Relaxed structures: Pmmn CuTe(001) on Cmc21 ZrGeTe4(010)

7 cells of CuTe(001) on 2 of ZrGeTe4(010), with [010] along [100]; the film is strained by +0.3% and −0.8% in the plane and −0.2% along its normal. The learned potential PET-MAD placed the film on the substrate, for up to three pairs of terminations. DFT then relaxed up to 6 Å on each side of the interface, with the rest of the substrate held and the rest of the film rigid, and the same atoms of each slab alone.

The interface (28 Cu, 12 Ge, 76 Te and 12 Zr atoms), relaxed in r2SCAN+rVV10:
128
Lattice="3.9951 0 0 0 22.1823 0 0 0 50.4" pbc="T T F"
Te 0.006 10.726 6.645
Te 0.006 21.817 6.645
Te 0.002 2.08 7.883
Te 0.002 13.171 7.883
Te 1.993 8.044 8.24
Te 1.993 19.135 8.24
Zr 1.999 0.023 8.766
Zr 1.999 11.114 8.766
Te 1.996 4.697 9.885
Te 1.996 15.788 9.885
Ge 3.994 7.691 10.001
Ge 3.994 18.782 10.001
Ge 1.997 2.131 10.685
Ge 1.997 13.222 10.685
Te 0.003 10.258 10.804
Te 0.003 21.349 10.804
Zr 0 5.552 11.91
Zr 0 16.643 11.91
Te 0 2.52 12.429
Te 0 13.611 12.429
Te 1.998 7.613 12.761
Te 1.998 18.704 12.761
Te 1.998 5.219 14.094
Te 1.998 16.31 14.094
Te 1.998 10.764 14.687
Te 1.998 21.855 14.687
Te 1.998 2.068 16.02
Te 1.998 13.159 16.02
Te 0 8.065 16.353
Te 0 19.157 16.353
Zr 0 0.006 16.871
Zr 0 11.097 16.871
Te 0 4.695 18.004
Te 0 15.787 18.004
Ge 1.998 7.665 18.103
Ge 1.998 18.756 18.103
Ge 0 2.119 18.806
Ge 0 13.21 18.806
Te 1.998 10.241 18.905
Te 1.998 21.332 18.905
Zr 1.998 5.552 20.038
Zr 1.998 16.643 20.038
Te 1.998 2.52 20.556
Te 1.998 13.611 20.556
Te 0 7.613 20.889
Te 0 18.704 20.889
Te 0 5.219 22.222
Te 0 16.31 22.222
Te 0 10.764 22.815
Te 0 21.855 22.815
Te 0 2.068 24.148
Te 0 13.159 24.148
Te 1.998 8.065 24.48
Te 1.998 19.157 24.48
Zr 1.998 0.005 25.007
Zr 1.998 11.088 24.985
Te 1.998 4.687 26.091
Te 1.998 15.76 26.053
Ge 0 7.688 26.223
Ge 0 18.776 26.234
Ge 1.998 2.133 26.948
Ge 1.998 13.201 26.888
Te 0 10.247 27.025
Te 0 21.332 27.047
Zr 0.001 5.582 28.109
Zr 0.001 16.614 28.087
Te 0.001 2.525 28.714
Te 0 13.552 28.654
Te 1.998 7.665 28.99
Te 1.998 18.634 29.092
Te 1.999 5.241 30.243
Te 1.999 16.112 30.167
Te 0.004 10.349 32.934
Te 0.003 0.817 32.998
Te 0.003 7.221 33
Te 0.003 13.536 32.988
Te 0.003 19.833 33.017
Te 0.003 3.902 33.098
Te 0.003 16.74 33.208
Cu 2.001 7.187 34.646
Cu 2.001 10.386 34.589
Cu 2.001 13.474 34.645
Cu 2.001 0.731 34.657
Cu 2.001 3.984 34.733
Cu 2.001 19.934 34.675
Cu 2 16.699 34.83
Cu 0.003 2.292 35.244
Cu 0.004 5.628 35.184
Cu 0.004 8.813 35.161
Cu 0.004 11.919 35.169
Cu 0.003 21.422 35.25
Cu 0.003 14.992 35.26
Cu 0.003 18.417 35.311
Te 2.001 5.603 36.836
Te 2.001 8.793 36.814
Te 2.001 11.897 36.834
Te 2.001 2.38 36.88
Te 2.001 15.059 36.9
Te 2.001 18.307 36.939
Te 2.001 21.445 36.914
Te 0.005 0.83 40.113
Te 0.005 3.999 40.113
Te 0.005 7.168 40.113
Te 0.005 10.337 40.113
Te 0.005 13.506 40.113
Te 0.005 16.675 40.113
Te 0.005 19.844 40.113
Cu 2.006 0.84 41.76
Cu 2.006 4.009 41.76
Cu 2.006 7.178 41.76
Cu 2.006 10.347 41.76
Cu 2.006 13.516 41.76
Cu 2.006 16.684 41.76
Cu 2.006 19.853 41.76
Cu 0.003 2.417 42.301
Cu 0.003 5.585 42.301
Cu 0.003 8.754 42.301
Cu 0.003 11.923 42.301
Cu 0.003 15.092 42.301
Cu 0.003 18.261 42.301
Cu 0.003 21.43 42.301
Te 1.997 2.413 43.956
Te 1.997 5.582 43.956
Te 1.997 8.751 43.956
Te 1.997 11.919 43.956
Te 1.997 15.088 43.956
Te 1.997 18.257 43.956
Te 1.997 21.426 43.956

The strained slab of Pmmn CuTe(001) alone (28 Cu and 28 Te atoms), relaxed in r2SCAN+rVV10:
56
Lattice="3.9951 0 0 0 22.1823 0 0 0 24" pbc="T T F"
Te 0.003 0.836 6.624
Te 0.003 4.005 6.624
Te 0.003 7.174 6.624
Te 0.003 10.343 6.624
Te 0.003 13.512 6.624
Te 0.003 16.681 6.624
Te 0.003 19.85 6.624
Cu 2.003 0.84 8.28
Cu 2.003 4.009 8.28
Cu 2.003 7.178 8.28
Cu 2.003 10.347 8.28
Cu 2.003 13.516 8.28
Cu 2.003 16.684 8.28
Cu 2.003 19.853 8.28
Cu 0.005 2.425 8.821
Cu 0.005 5.594 8.821
Cu 0.005 8.762 8.821
Cu 0.005 11.931 8.821
Cu 0.005 15.1 8.821
Cu 0.005 18.269 8.821
Cu 0.005 21.438 8.821
Te 2.001 2.422 10.467
Te 2.001 5.591 10.467
Te 2.001 8.76 10.467
Te 2.001 11.929 10.467
Te 2.001 15.098 10.467
Te 2.001 18.266 10.467
Te 2.001 21.435 10.467
Te 0.005 0.835 13.534
Te 0.005 4.004 13.534
Te 0.005 7.173 13.534
Te 0.005 10.342 13.534
Te 0.005 13.511 13.534
Te 0.005 16.68 13.534
Te 0.005 19.849 13.534
Cu 2.006 0.845 15.18
Cu 2.006 4.014 15.18
Cu 2.006 7.183 15.18
Cu 2.006 10.351 15.18
Cu 2.006 13.52 15.18
Cu 2.006 16.689 15.18
Cu 2.006 19.858 15.18
Cu 0.003 2.421 15.722
Cu 0.003 5.59 15.722
Cu 0.003 8.759 15.722
Cu 0.003 11.928 15.722
Cu 0.003 15.097 15.722
Cu 0.003 18.266 15.722
Cu 0.003 21.435 15.722
Te 1.997 2.417 17.376
Te 1.997 5.586 17.376
Te 1.997 8.755 17.376
Te 1.997 11.924 17.376
Te 1.997 15.093 17.376
Te 1.997 18.262 17.376
Te 1.997 21.431 17.376
